Relaxed crystal structures

FePb2Sb (I4/mmm), relaxed in r2SCAN+rVV10:
{"group": "I4/mmm", "cell": {"a": 3.491, "c": 33.494}, "sites": [["Fe", "4c", 0, 0.5, 0], ["Pb", "4e", 0, 0, 0.1398], ["Pb", "4e", 0, 0, 0.2892], ["Sb", "4e", 0, 0, 0.4404]]}

Pb3Sb2 (R-3m), no spin, relaxed in r2SCAN+rVV10:
{"group": "R-3m", "cell": {"a": 4.541, "c": 27.278}, "sites": [["Pb", "3a", 0, 0, 0], ["Sb", "6c", 0, 0, 0.4016], ["Pb", "6c", 0, 0, 0.2085]]}

Pb2Sb (P-3m1), no spin, relaxed in r2SCAN+rVV10:
{"group": "P-3m1", "cell": {"a": 4.386, "c": 5.784}, "sites": [["Sb", "1a", 0, 0, 0], ["Pb", "2d", "1/3", "2/3", 0.3089]]}

Pb2Sb (P-3m1), no spin, relaxed in r2SCAN+rVV10:
{"group": "P-3m1", "cell": {"a": 4.407, "c": 11.358}, "sites": [["Pb", "1a", 0, 0, 0], ["Sb", "2d", "1/3", "2/3", 0.166], ["Pb", "2d", "2/3", "1/3", 0.3167], ["Pb", "1b", 0, 0, 0.5]]}

FePb2Sb (C2/m), relaxed in r2SCAN+rVV10:
{"group": "C2/m", "cell": {"a": 8.132, "b": 4.326, "c": 123.545, "beta": 89.41}, "sites": [["Fe", "4i", 0.8599, 0, 0.0026], ["Fe", "4i", 0.5807, 0, 0.0082], ["Fe", "4i", 0.301, 0, 0.0137], ["Fe", "4i", 0.0197, 0, 0.019], ["Fe", "4i", 0.7405, 0, 0.0246], ["Fe", "4i", 0.4609, 0, 0.0301], ["Fe", "4i", 0.1809, 0, 0.0352], ["Fe", "4i", 0.8996, 0, 0.0408], ["Fe", "4i", 0.6204, 0, 0.0465], ["Fe", "4i", 0.3275, 0, 0.0515], ["Pb", "4i", 0.0123, 0, 0.0613], ["Pb", "4i", 0.3269, 0, 0.0762], ["Pb", "4i", 0.6438, 0, 0.0917], ["Pb", "4i", -0.0432, 0, 0.1063], ["Pb", "4i", 0.2719, 0, 0.1201], ["Pb", "4i", 0.5998, 0, 0.1375], ["Sb", "4i", 0.9199, 0, 0.1507], ["Pb", "4i", 0.2457, 0, 0.1655], ["Sb", "4i", 0.5656, 0, 0.1811], ["Pb", "4i", 0.8887, 0, 0.1936], ["Pb", "4i", 0.212, 0, 0.2122], ["Sb", "4i", 0.5335, 0, 0.2249], ["Pb", "4i", 0.8587, 0, 0.24], ["Sb", "4i", 0.1795, 0, 0.2554], ["Pb", "4i", 0.5026, 0, 0.2679], ["Pb", "4i", 0.8236, 0, 0.2866], ["Sb", "4i", 0.1461, 0, 0.2992], ["Pb", "4i", 0.4687, 0, 0.3144], ["Sb", "4i", 0.7919, 0, 0.3296], ["Pb", "4i", 0.1142, 0, 0.3422], ["Pb", "4i", 0.4362, 0, 0.3609], ["Sb", "4i", 0.7587, 0, 0.3735], ["Pb", "4i", 0.0807, 0, 0.3887], ["Sb", "4i", 0.4042, 0, 0.4039], ["Pb", "4i", 0.7263, 0, 0.4164], ["Pb", "4i", 0.0488, 0, 0.4351], ["Sb", "4i", 0.3711, 0, 0.4477], ["Pb", "4i", 0.6936, 0, 0.4629], ["Sb", "4i", 0.0166, 0, 0.4781], ["Pb", "4i", 0.3387, 0, 0.4907]]}

FePb2Sb (P4/nmm), relaxed in r2SCAN+rVV10:
{"group": "P4/nmm", "origin": 1, "cell": {"a": 4.35, "c": 100.422}, "sites": [["Fe", "2a", 0, 0, 0], ["Fe", "2c", 0, 0.5, 0.0132], ["Fe", "2c", 0, 0.5, 0.9867], ["Fe", "4f", 0, 0, 0.0262], ["Fe", "2c", 0, 0.5, 0.0396], ["Fe", "2c", 0, 0.5, 0.9604], ["Fe", "4f", 0, 0, 0.0516], ["Sb", "2c", 0, 0.5, 0.0677], ["Pb", "2c", 0, 0.5, 0.9265], ["Pb", "2c", 0, 0.5, 0.1051], ["Sb", "2c", 0, 0.5, 0.896], ["Sb", "2c", 0, 0.5, 0.1351], ["Pb", "2c", 0, 0.5, 0.8621], ["Pb", "2c", 0, 0.5, 0.1684], ["Sb", "2c", 0, 0.5, 0.8317], ["Sb", "2c", 0, 0.5, 0.1996], ["Pb", "2c", 0, 0.5, 0.7989], ["Pb", "2c", 0, 0.5, 0.2309], ["Sb", "2c", 0, 0.5, 0.7674], ["Sb", "2c", 0, 0.5, 0.2642], ["Pb", "2c", 0, 0.5, 0.7365], ["Pb", "2c", 0, 0.5, 0.2945], ["Sb", "2c", 0, 0.5, 0.7027], ["Sb", "2c", 0, 0.5, 0.3303], ["Pb", "2c", 0, 0.5, 0.673], ["Pb", "2c", 0, 0.5, 0.3598], ["Pb", "2c", 0, 0.5, 0.6274], ["Pb", "2c", 0, 0.5, 0.3926], ["Pb", "2c", 0, 0.5, 0.5935], ["Pb", "2c", 0, 0.5, 0.4255], ["Pb", "2c", 0, 0.5, 0.5596], ["Pb", "2c", 0, 0.5, 0.459], ["Pb", "2c", 0, 0.5, 0.526], ["Pb", "2c", 0, 0.5, 0.4926]]}

FePb2Sb (P21/m), relaxed in r2SCAN+rVV10:
{"group": "P2_1/m", "cell": {"a": 6.493, "b": 5.373, "c": 6.584, "beta": 113.49}, "sites": [["Fe", "2a", 0, 0, 0], ["Pb", "2e", 0.1042, 0.25, 0.686], ["Pb", "2e", 0.3617, 0.25, 0.321], ["Sb", "2e", 0.671, 0.25, 0.008]]}

FePb2Sb (C2/m), relaxed in r2SCAN+rVV10:
{"group": "C2/m", "cell": {"a": 8.1, "b": 4.315, "c": 125.027, "beta": 91.53}, "sites": [["Fe", "4i", 0.8608, 0, 0.0026], ["Fe", "4i", 0.5844, 0, 0.0082], ["Fe", "4i", 0.3074, 0, 0.0136], ["Fe", "4i", 0.0282, 0, 0.0188], ["Fe", "4i", 0.7518, 0, 0.0244], ["Fe", "4i", 0.4754, 0, 0.03], ["Fe", "4i", 0.1964, 0, 0.0349], ["Fe", "4i", 0.9181, 0, 0.0405], ["Fe", "4i", 0.6413, 0, 0.0465], ["Fe", "4i", 0.3475, 0, 0.0511], ["Pb", "4i", 0.0377, 0, 0.061], ["Pb", "4i", 0.3637, 0, 0.0762], ["Pb", "4i", 0.0503, 0, 0.0926], ["Pb", "4i", 0.3756, 0, 0.1079], ["Pb", "4i", 0.0622, 0, 0.1219], ["Pb", "4i", 0.3923, 0, 0.1398], ["Sb", "4i", 0.7223, 0, 0.153], ["Pb", "4i", 0.0539, 0, 0.1676], ["Sb", "4i", 0.3871, 0, 0.1833], ["Pb", "4i", 0.7172, 0, 0.1957], ["Pb", "4i", 0.0478, 0, 0.2142], ["Sb", "4i", 0.3784, 0, 0.2269], ["Pb", "4i", 0.7082, 0, 0.2418], ["Sb", "4i", 0.0423, 0, 0.2571], ["Pb", "4i", 0.3716, 0, 0.2695], ["Pb", "4i", 0.7031, 0, 0.2881], ["Sb", "4i", 0.0335, 0, 0.3007], ["Pb", "4i", 0.3624, 0, 0.3157], ["Sb", "4i", 0.6966, 0, 0.3308], ["Pb", "4i", 0.0254, 0, 0.3433], ["Pb", "4i", 0.3582, 0, 0.3619], ["Sb", "4i", 0.688, 0, 0.3744], ["Pb", "4i", 0.0179, 0, 0.3894], ["Sb", "4i", 0.3507, 0, 0.4045], ["Pb", "4i", 0.6796, 0, 0.417], ["Pb", "4i", 0.0125, 0, 0.4356], ["Sb", "4i", 0.3419, 0, 0.4481], ["Pb", "4i", 0.6728, 0, 0.4631], ["Sb", "4i", 0.0045, 0, 0.4782], ["Pb", "4i", 0.3336, 0, 0.4907]]}

FePb2Sb (P-1), relaxed in r2SCAN+rVV10:
{"group": "P-1", "cell": {"a": 4.749, "b": 4.611, "c": 117.443, "alpha": 90.6, "beta": 90.25, "gamma": 121.1}, "sites": [["Fe", "2i", 0.2132, 0.253, 0.0051], ["Fe", "2i", 0.7125, 0.2517, 0.0051], ["Fe", "2i", 0.6375, 0.757, 0.0151], ["Fe", "2i", 0.1363, 0.7573, 0.0152], ["Fe", "2i", 0.0584, 0.259, 0.0254], ["Fe", "2i", 0.5614, 0.2648, 0.0254], ["Fe", "2i", 0.4813, 0.7663, 0.0351], ["Fe", "2i", 0.9847, 0.7668, 0.0361], ["Fe", "2i", 0.9026, 0.2348, 0.0456], ["Fe", "2i", 0.4378, 0.3083, 0.0456], ["Sb", "2i", 0.3346, 0.7789, 0.057], ["Pb", "2i", -0.0062, 0.0858, 0.0725], ["Sb", "2i", 0.6579, 0.4232, 0.088], ["Pb", "2i", 0.3271, 0.7535, 0.1007], ["Pb", "2i", -0.0086, 0.0852, 0.1196], ["Sb", "2i", 0.659, 0.4175, 0.1323], ["Pb", "2i", 0.3297, 0.7489, 0.1477], ["Sb", "2i", -0.0037, 0.0846, 0.1633], ["Pb", "2i", 0.6648, 0.4159, 0.1759], ["Pb", "2i", 0.3328, 0.749, 0.1948], ["Sb", "2i", 0.0001, 0.0811, 0.2075], ["Pb", "2i", 0.6709, 0.4137, 0.223], ["Sb", "2i", 0.3377, 0.7483, 0.2385], ["Pb", "2i", 0.0059, 0.0797, 0.2512], ["Pb", "2i", 0.6742, 0.4123, 0.2701], ["Sb", "2i", 0.3413, 0.7444, 0.2827], ["Pb", "2i", 0.0117, 0.0762, 0.2984], ["Sb", "2i", 0.6788, 0.4113, 0.3137], ["Pb", "2i", 0.3465, 0.7419, 0.3265], ["Pb", "2i", 0.0146, 0.0745, 0.3453], ["Sb", "2i", 0.6817, 0.4067, 0.3578], ["Pb", "2i", 0.3509, 0.7358, 0.3738], ["Sb", "2i", 0.0184, 0.0713, 0.3887], ["Pb", "2i", 0.6848, 0.3982, 0.402], ["Pb", "2i", 0.3528, 0.7319, 0.4197], ["Pb", "2i", 0.0159, 0.054, 0.4329], ["Pb", "2i", 0.676, 0.3671, 0.4478], ["Pb", "2i", 0.3439, 0.7005, 0.4634], ["Pb", "2i", 0.006, 0.0197, 0.4776], ["Pb", "2i", 0.6658, 0.3328, 0.4925]]}

FePb2Sb (C2/m), relaxed in r2SCAN+rVV10:
{"group": "C2/m", "cell": {"a": 8.004, "b": 4.361, "c": 124.515, "beta": 88.43}, "sites": [["Fe", "4i", 0.0792, 0, 0.0083], ["Fe", "4i", 0.4133, 0, 0.0083], ["Fe", "4i", 0.7471, 0, 0.0083], ["Fe", "4i", 0.2377, 0, 0.0249], ["Fe", "4i", 0.5751, 0, 0.0248], ["Fe", "4i", 0.9065, 0, 0.025], ["Fe", "4i", 0.0627, 0, 0.042], ["Fe", "4i", 0.4003, 0, 0.041], ["Fe", "4i", 0.7369, 0, 0.0416], ["Fe", "4i", 0.2414, 0, 0.0572], ["Sb", "4i", 0.5618, 0, 0.0602], ["Pb", "4i", 0.8908, 0, 0.0767], ["Sb", "4i", 0.2054, 0, 0.0919], ["Pb", "4i", 0.5287, 0, 0.1048], ["Pb", "4i", 0.8433, 0, 0.1233], ["Sb", "4i", 0.1652, 0, 0.136], ["Pb", "4i", 0.4871, 0, 0.1511], ["Sb", "4i", 0.8073, 0, 0.1663], ["Pb", "4i", 0.1296, 0, 0.1789], ["Pb", "4i", 0.4466, 0, 0.1976], ["Sb", "4i", 0.7686, 0, 0.2101], ["Pb", "4i", 0.09, 0, 0.2253], ["Sb", "4i", 0.4109, 0, 0.2404], ["Pb", "4i", 0.733, 0, 0.253], ["Pb", "4i", 0.0501, 0, 0.2717], ["Sb", "4i", 0.3723, 0, 0.2842], ["Pb", "4i", 0.6928, 0, 0.2996], ["Sb", "4i", 0.0147, 0, 0.3145], ["Pb", "4i", 0.3362, 0, 0.3272], ["Pb", "4i", 0.6545, 0, 0.3458], ["Sb", "4i", 0.9769, 0, 0.3583], ["Pb", "4i", 0.295, 0, 0.3739], ["Sb", "4i", 0.6189, 0, 0.3886], ["Pb", "4i", 0.9381, 0, 0.4018], ["Pb", "4i", 0.2624, 0, 0.4191], ["Pb", "4i", 0.579, 0, 0.4328], ["Pb", "4i", 0.8892, 0, 0.4479], ["Pb", "4i", 0.2108, 0, 0.4631], ["Pb", "4i", 0.5271, 0, 0.4775], ["Pb", "4i", 0.84, 0, 0.4927]]}

FePb2Sb (C2/m), relaxed in r2SCAN+rVV10:
{"group": "C2/m", "cell": {"a": 12.655, "b": 4.119, "c": 46.561, "beta": 91.14}, "sites": [["Fe", "4i", 0.029, 0, 0.0648], ["Fe", "4i", 0.0822, 0, 0.0147], ["Fe", "4i", 0.1387, 0, 0.9634], ["Fe", "4i", 0.2476, 0, 0.0413], ["Fe", "4i", 0.306, 0, 0.9954], ["Fe", "4i", 0.4718, 0, 0.0248], ["Pb", "4i", 0.0397, 0, 0.4632], ["Pb", "4i", 0.1095, 0, 0.3889], ["Pb", "4i", 0.1989, 0, 0.6359], ["Pb", "4i", 0.1959, 0, 0.3104], ["Pb", "4i", 0.2712, 0, 0.5625], ["Pb", "4i", 0.3229, 0, 0.8026], ["Pb", "4i", 0.3144, 0, 0.2418], ["Pb", "4i", 0.3452, 0, 0.4864], ["Pb", "4i", 0.4426, 0, 0.7372], ["Pb", "4i", 0.4141, 0, 0.1581], ["Pb", "4i", 0.4206, 0, 0.4143], ["Pb", "4i", 0.505, 0, 0.6607], ["Sb", "4i", -0.0054, 0, 0.2077], ["Sb", "4i", 0.063, 0, 0.1213], ["Sb", "4i", 0.1192, 0, 0.7062], ["Sb", "4i", 0.2756, 0, 0.8665], ["Sb", "4i", 0.346, 0, 0.9384], ["Sb", "4i", 0.3975, 0, 0.079]]}
